Relaxed structures from a DFT study of CH4 adsorbed on fluorinated monoclinic HfO2(001), with 7.6 bridging F per nm²

They can include metastable forms and reference structures, such as a clean host or a free molecule. Learned potentials proposed many of the starting structures, and made any amorphous part.

A slab (CF16H4Hf32O56), relaxed in r2SCAN+rVV10 with the first 28 atoms held:
109
Lattice="10.179 0 0 0 10.3684 0 0 0 27" pbc="T T F"
F 4.031 1.17 5
F 9.121 1.17 5
F 4.032 6.354 5
F 9.121 6.354 5
O 4.256 3.743 5.235
O 9.346 3.743 5.235
O 4.256 8.927 5.235
O 9.346 8.927 5.235
F 1.398 0.967 5.609
F 6.487 0.967 5.609
F 1.398 6.151 5.609
F 6.488 6.151 5.609
Hf 3.034 4.912 6.149
Hf 8.123 4.912 6.149
Hf 3.034 10.096 6.149
Hf 8.123 10.096 6.149
Hf 0.001 2.387 6.374
Hf 5.09 2.387 6.374
Hf 0.001 7.572 6.374
Hf 5.09 7.572 6.374
O 1.676 3.53 6.748
O 6.765 3.53 6.748
O 1.676 8.714 6.748
O 6.765 8.714 6.748
O 3.606 1.24 7.465
O 8.695 1.24 7.466
O 3.606 6.424 7.466
O 8.695 6.424 7.465
O 4.037 3.889 7.77
O 9.126 3.889 7.77
O 4.036 9.073 7.773
O 9.127 9.073 7.77
O 0.854 1.597 8.263
O 5.942 1.597 8.264
O 0.852 6.782 8.263
O 5.943 6.781 8.263
Hf 2.461 2.774 8.666
Hf 7.549 2.774 8.664
Hf 2.458 7.959 8.668
Hf 7.55 7.958 8.665
Hf 4.707 0.227 9.115
Hf 9.801 0.225 9.115
Hf 4.707 5.411 9.113
Hf 9.796 5.411 9.112
O 1.27 4.218 9.449
O 6.36 9.402 9.449
O 6.356 4.214 9.453
O 1.272 9.401 9.458
O 3.139 1.325 10.057
O 8.231 1.325 10.055
O 3.139 6.51 10.055
O 8.229 6.51 10.055
O 3.616 3.844 10.345
O 8.703 3.848 10.343
O 8.709 9.03 10.345
O 3.618 9.032 10.355
O 0.397 0.951 10.955
O 5.485 0.951 10.956
O 0.398 6.139 10.95
O 5.483 6.136 10.953
Hf 2.053 4.947 11.285
Hf 7.138 4.944 11.288
Hf 2.058 10.134 11.301
Hf 7.141 10.126 11.287
Hf 4.293 2.398 11.74
Hf 9.378 2.399 11.73
Hf 4.295 7.586 11.74
Hf 9.389 7.587 11.735
O 0.816 3.568 12.118
O 5.91 3.565 12.134
O 0.831 8.746 12.132
O 5.922 8.735 12.118
O 2.716 1.291 12.647
O 7.791 1.282 12.639
O 2.712 6.475 12.641
O 7.806 6.466 12.638
O 3.155 3.941 12.922
O 8.248 3.933 12.927
O 8.254 9.117 12.926
O 3.168 9.134 12.952
O 10.141 1.667 13.646
O 5.054 1.666 13.676
O 5.072 6.831 13.658
O 10.158 6.844 13.663
Hf 1.651 2.782 14.006
Hf 6.756 2.776 14.02
Hf 1.671 7.96 14.022
Hf 6.759 7.955 14.012
Hf 3.706 0.282 14.313
Hf 8.807 0.267 14.256
Hf 3.716 5.447 14.26
Hf 8.805 5.453 14.259
F 5.369 9.377 14.735
F 0.281 4.228 14.77
F 5.369 4.217 14.777
F 0.28 9.408 14.765
O 2.396 1.408 15.171
O 7.595 1.439 15.185
O 2.488 6.605 15.184
O 7.586 6.618 15.184
F 2.746 3.973 15.391
F 7.818 3.999 15.395
F 2.725 9.162 15.419
F 7.811 9.187 15.395
H 4.661 1.61 16.368
H 5.94 0.521 16.973
H 4.241 10.327 16.986
C 4.903 0.821 17.087
H 4.724 1.251 18.07

A slab (CF16H4Hf32O56), relaxed in r2SCAN+rVV10 with the first 28 atoms held:
109
Lattice="10.179 0 0 0 10.3684 0 0 0 27" pbc="T T F"
F 4.031 1.17 5
F 9.121 1.17 5
F 4.032 6.354 5
F 9.121 6.354 5
O 4.256 3.743 5.235
O 9.346 3.743 5.235
O 4.256 8.927 5.235
O 9.346 8.927 5.235
F 1.398 0.967 5.609
F 6.487 0.967 5.609
F 1.398 6.151 5.609
F 6.488 6.151 5.609
Hf 3.034 4.912 6.149
Hf 8.123 4.912 6.149
Hf 3.034 10.096 6.149
Hf 8.123 10.096 6.149
Hf 0.001 2.387 6.374
Hf 5.09 2.387 6.374
Hf 0.001 7.572 6.374
Hf 5.09 7.572 6.374
O 1.676 3.53 6.748
O 6.765 3.53 6.748
O 1.676 8.714 6.748
O 6.765 8.714 6.748
O 3.606 1.24 7.465
O 8.695 1.24 7.466
O 3.606 6.424 7.466
O 8.695 6.424 7.465
O 4.037 3.889 7.77
O 9.126 3.889 7.77
O 4.036 9.073 7.773
O 9.127 9.073 7.77
O 0.854 1.597 8.263
O 5.942 1.597 8.264
O 0.852 6.782 8.263
O 5.943 6.78 8.263
Hf 2.461 2.774 8.666
Hf 7.549 2.774 8.664
Hf 2.458 7.959 8.668
Hf 7.55 7.958 8.665
Hf 4.707 0.227 9.115
Hf 9.801 0.225 9.115
Hf 4.707 5.411 9.113
Hf 9.796 5.411 9.112
O 1.27 4.218 9.45
O 6.36 9.402 9.449
O 6.356 4.214 9.453
O 1.273 9.401 9.458
O 3.14 1.325 10.057
O 8.231 1.325 10.055
O 3.139 6.51 10.056
O 8.229 6.51 10.055
O 3.617 3.844 10.345
O 8.703 3.848 10.343
O 8.709 9.03 10.345
O 3.618 9.032 10.355
O 0.398 0.951 10.955
O 5.486 0.951 10.956
O 0.398 6.14 10.95
O 5.483 6.136 10.953
Hf 2.053 4.947 11.285
Hf 7.138 4.944 11.288
Hf 2.058 10.134 11.301
Hf 7.141 10.126 11.286
Hf 4.293 2.398 11.741
Hf 9.378 2.399 11.731
Hf 4.296 7.586 11.74
Hf 9.389 7.587 11.736
O 0.816 3.568 12.118
O 5.91 3.565 12.134
O 0.832 8.746 12.132
O 5.923 8.735 12.118
O 2.716 1.291 12.647
O 7.792 1.282 12.639
O 2.712 6.475 12.641
O 7.807 6.466 12.638
O 3.155 3.941 12.922
O 8.248 3.933 12.928
O 8.255 9.117 12.926
O 3.168 9.134 12.952
O 10.142 1.667 13.646
O 5.055 1.667 13.675
O 5.072 6.831 13.659
O 10.159 6.844 13.663
Hf 1.651 2.782 14.006
Hf 6.756 2.776 14.021
Hf 1.671 7.96 14.022
Hf 6.759 7.956 14.012
Hf 3.706 0.282 14.313
Hf 8.808 0.267 14.256
Hf 3.716 5.447 14.26
Hf 8.805 5.453 14.259
F 5.37 9.378 14.734
F 0.281 4.227 14.77
F 5.368 4.217 14.778
F 0.281 9.408 14.765
O 2.396 1.408 15.172
O 7.597 1.44 15.184
O 2.489 6.605 15.184
O 7.587 6.619 15.185
F 2.745 3.974 15.391
F 7.817 4 15.395
F 2.726 9.163 15.42
F 7.811 9.188 15.395
H 4.655 1.636 16.374
H 5.943 0.543 16.961
H 4.245 10.345 16.979
C 4.906 0.84 17.082
H 4.733 1.259 18.072

A slab (CF16H4Hf32O56), relaxed in r2SCAN+rVV10 with the first 28 atoms held:
109
Lattice="10.179 0 0 0 10.3684 0 0 0 27" pbc="T T F"
F 4.031 1.17 5
F 9.121 1.17 5
F 4.032 6.354 5
F 9.121 6.354 5
O 4.256 3.743 5.235
O 9.346 3.743 5.235
O 4.256 8.927 5.235
O 9.346 8.927 5.235
F 1.398 0.967 5.609
F 6.487 0.967 5.609
F 1.398 6.151 5.609
F 6.488 6.151 5.609
Hf 3.034 4.912 6.149
Hf 8.123 4.912 6.149
Hf 3.034 10.096 6.149
Hf 8.123 10.096 6.149
Hf 0.001 2.387 6.374
Hf 5.09 2.387 6.374
Hf 0.001 7.572 6.374
Hf 5.09 7.572 6.374
O 1.676 3.53 6.748
O 6.765 3.53 6.748
O 1.676 8.714 6.748
O 6.765 8.714 6.748
O 3.606 1.24 7.465
O 8.695 1.24 7.466
O 3.606 6.424 7.466
O 8.695 6.424 7.465
O 4.037 3.889 7.77
O 9.126 3.889 7.77
O 4.036 9.073 7.773
O 9.127 9.073 7.77
O 0.854 1.597 8.263
O 5.942 1.597 8.264
O 0.852 6.782 8.263
O 5.943 6.78 8.262
Hf 2.46 2.774 8.666
Hf 7.549 2.774 8.664
Hf 2.458 7.959 8.668
Hf 7.55 7.958 8.665
Hf 4.707 0.227 9.115
Hf 9.801 0.225 9.115
Hf 4.707 5.411 9.113
Hf 9.796 5.411 9.112
O 1.269 4.218 9.45
O 6.359 9.402 9.45
O 6.356 4.214 9.453
O 1.272 9.401 9.458
O 3.139 1.325 10.057
O 8.231 1.325 10.055
O 3.139 6.51 10.056
O 8.229 6.509 10.054
O 3.616 3.845 10.346
O 8.703 3.848 10.343
O 8.709 9.03 10.345
O 3.618 9.032 10.355
O 0.397 0.951 10.956
O 5.485 0.951 10.956
O 0.398 6.14 10.951
O 5.484 6.137 10.952
Hf 2.053 4.947 11.286
Hf 7.138 4.944 11.287
Hf 2.058 10.134 11.301
Hf 7.141 10.126 11.287
Hf 4.292 2.398 11.74
Hf 9.378 2.399 11.731
Hf 4.295 7.586 11.74
Hf 9.39 7.587 11.736
O 0.816 3.568 12.12
O 5.909 3.566 12.133
O 0.831 8.747 12.132
O 5.921 8.736 12.119
O 2.716 1.291 12.647
O 7.792 1.283 12.639
O 2.711 6.475 12.641
O 7.807 6.467 12.637
O 3.155 3.941 12.923
O 8.247 3.934 12.927
O 8.254 9.118 12.926
O 3.168 9.133 12.952
O 5.056 1.665 13.674
O 10.139 1.668 13.65
O 5.073 6.828 13.655
O 10.158 6.845 13.664
Hf 1.651 2.783 14.008
Hf 6.753 2.78 14.019
Hf 1.67 7.963 14.024
Hf 6.759 7.953 14.012
Hf 3.708 0.282 14.311
Hf 8.803 0.268 14.258
Hf 3.715 5.448 14.26
Hf 8.806 5.453 14.259
F 5.364 9.366 14.736
F 0.282 4.229 14.771
F 5.369 4.221 14.777
F 0.278 9.409 14.766
O 2.405 1.412 15.172
O 7.582 1.435 15.183
O 2.49 6.609 15.185
O 7.585 6.616 15.184
F 2.743 3.978 15.393
F 7.82 3.997 15.395
F 2.723 9.169 15.42
F 7.81 9.185 15.393
H 5.451 0.87 16.288
H 3.954 0.263 17.119
C 4.752 1.006 17.118
H 4.319 2.003 17.101
H 5.345 0.866 18.02

A slab (CF16H4Hf32O56), relaxed in r2SCAN+rVV10 with the first 28 atoms held:
109
Lattice="10.179 0 0 0 10.3684 0 0 0 27" pbc="T T F"
F 4.031 1.17 5
F 9.121 1.17 5
F 4.032 6.354 5
F 9.121 6.354 5
O 4.256 3.743 5.235
O 9.346 3.743 5.235
O 4.256 8.927 5.235
O 9.346 8.927 5.235
F 1.398 0.967 5.609
F 6.487 0.967 5.609
F 1.398 6.151 5.609
F 6.488 6.151 5.609
Hf 3.034 4.912 6.149
Hf 8.123 4.912 6.149
Hf 3.034 10.096 6.149
Hf 8.123 10.096 6.149
Hf 0.001 2.387 6.374
Hf 5.09 2.387 6.374
Hf 0.001 7.572 6.374
Hf 5.09 7.572 6.374
O 1.676 3.53 6.748
O 6.765 3.53 6.748
O 1.676 8.714 6.748
O 6.765 8.714 6.748
O 3.606 1.24 7.465
O 8.695 1.24 7.466
O 3.606 6.424 7.466
O 8.695 6.424 7.465
O 4.037 3.889 7.77
O 9.126 3.889 7.77
O 4.036 9.073 7.773
O 9.127 9.073 7.77
O 0.854 1.597 8.263
O 5.942 1.597 8.264
O 0.852 6.782 8.263
O 5.943 6.78 8.262
Hf 2.46 2.774 8.666
Hf 7.549 2.773 8.664
Hf 2.458 7.959 8.668
Hf 7.55 7.958 8.665
Hf 4.707 0.227 9.115
Hf 9.801 0.225 9.115
Hf 4.707 5.411 9.113
Hf 9.796 5.411 9.112
O 1.27 4.218 9.45
O 6.36 9.402 9.449
O 6.356 4.214 9.453
O 1.272 9.401 9.458
O 3.139 1.325 10.057
O 8.231 1.325 10.055
O 3.139 6.51 10.056
O 8.229 6.509 10.054
O 3.616 3.845 10.346
O 8.703 3.848 10.344
O 8.709 9.03 10.345
O 3.618 9.032 10.355
O 0.397 0.951 10.956
O 5.485 0.951 10.956
O 0.398 6.139 10.951
O 5.484 6.137 10.951
Hf 2.053 4.947 11.286
Hf 7.138 4.944 11.287
Hf 2.058 10.133 11.3
Hf 7.141 10.126 11.287
Hf 4.293 2.397 11.74
Hf 9.378 2.399 11.731
Hf 4.295 7.586 11.739
Hf 9.39 7.587 11.736
O 0.816 3.568 12.12
O 5.909 3.566 12.133
O 0.831 8.747 12.132
O 5.922 8.736 12.119
O 2.716 1.29 12.647
O 7.792 1.283 12.639
O 2.711 6.475 12.641
O 7.808 6.467 12.637
O 3.155 3.941 12.923
O 8.247 3.934 12.927
O 8.255 9.118 12.926
O 3.168 9.133 12.952
O 5.056 1.665 13.674
O 10.14 1.668 13.65
O 5.073 6.828 13.655
O 10.159 6.845 13.664
Hf 1.651 2.782 14.008
Hf 6.753 2.78 14.019
Hf 1.671 7.963 14.024
Hf 6.76 7.953 14.012
Hf 3.708 0.281 14.311
Hf 8.803 0.268 14.257
Hf 3.715 5.448 14.26
Hf 8.806 5.453 14.259
F 5.364 9.366 14.737
F 0.282 4.228 14.771
F 5.369 4.22 14.777
F 0.278 9.409 14.766
O 2.405 1.412 15.171
O 7.583 1.435 15.183
O 2.49 6.609 15.185
O 7.586 6.616 15.184
F 2.743 3.978 15.393
F 7.82 3.997 15.395
F 2.724 9.168 15.42
F 7.81 9.185 15.393
H 5.454 0.872 16.286
H 3.961 0.26 17.121
C 4.756 1.007 17.117
H 4.318 2.002 17.099
H 5.352 0.871 18.018
